Relaxed crystal structures

Pb6SiO8 (F-43m), relaxed in r2SCAN:
{"group": "F-43m", "cell": {"a": 10.646}, "sites": [["Pb", "24f", 0.2439, 0, 0], ["Si", "4c", 0.25, 0.25, 0.25], ["O", "16e", 0.1604, 0.1604, 0.1604], ["O", "16e", 0.8929, 0.8929, 0.8929]]}

Pb6GeO8 (F-43m), relaxed in r2SCAN:
{"group": "F-43m", "cell": {"a": 10.817}, "sites": [["Pb", "24f", 0.2406, 0, 0], ["Ge", "4c", 0.25, 0.25, 0.25], ["O", "16e", 0.1554, 0.1554, 0.1554], ["O", "16e", 0.8945, 0.8945, 0.8945]]}

Pb6SnO8 (F-43m), relaxed in r2SCAN:
{"group": "F-43m", "cell": {"a": 11.153}, "sites": [["Pb", "24f", 0.2335, 0, 0], ["Sn", "4c", 0.25, 0.25, 0.25], ["O", "16e", 0.1483, 0.1483, 0.1483], ["O", "16e", 0.8972, 0.8972, 0.8972]]}
